Relaxed crystal structures

MgSi3C2N2 (Pmn21), relaxed in r2SCAN:
{"group": "Pmn2_1", "cell": {"a": 6.295, "b": 5.343, "c": 4.956}, "sites": [["Si", "4b", 0.2488, 0.1631, 0], ["Mg", "2a", 0, 0.333, 0.4743], ["Si", "2a", 0, 0.6799, -0.0004], ["C", "2a", 0, 0.3392, 0.922], ["C", "2a", 0, 0.7231, 0.3657], ["N", "4b", 0.2194, 0.8522, 0.8647]]}

MgAl3ON3 (Pmn21), relaxed in r2SCAN:
{"group": "Pmn2_1", "cell": {"a": 6.316, "b": 5.485, "c": 4.99}, "sites": [["Al", "4b", 0.2416, 0.1599, 0], ["Mg", "2a", 0, 0.3345, 0.4889], ["Al", "2a", 0, 0.677, 0.9897], ["N", "2a", 0, 0.3463, 0.9091], ["O", "2a", 0, 0.6984, 0.37], ["N", "4b", 0.2347, 0.8433, 0.8713]]}

MgAl2SiN4 (Cmc21), relaxed in r2SCAN:
{"group": "Cmc2_1", "cell": {"a": 6.303, "b": 10.661, "c": 4.991}, "sites": [["Al", "8b", 0.2581, 0.084, 0], ["Mg", "4a", 0, 0.1674, 0.4926], ["Si", "4a", 0, 0.3358, 0.0036], ["N", "4a", 0, 0.1727, 0.9135], ["N", "4a", 0, 0.3431, 0.3521], ["N", "8b", 0.2243, 0.4153, 0.8796]]}

MgBe3O4 (P63mc), relaxed in r2SCAN:
{"group": "P6_3mc", "cell": {"a": 5.724, "c": 4.503}, "sites": [["Mg", "2b", "1/3", "2/3", 0], ["Be", "6c", 0.157, 0.843, 0.4852], ["O", "2b", "1/3", "2/3", 0.5623], ["O", "6c", 0.1502, 0.8498, 0.1219]]}
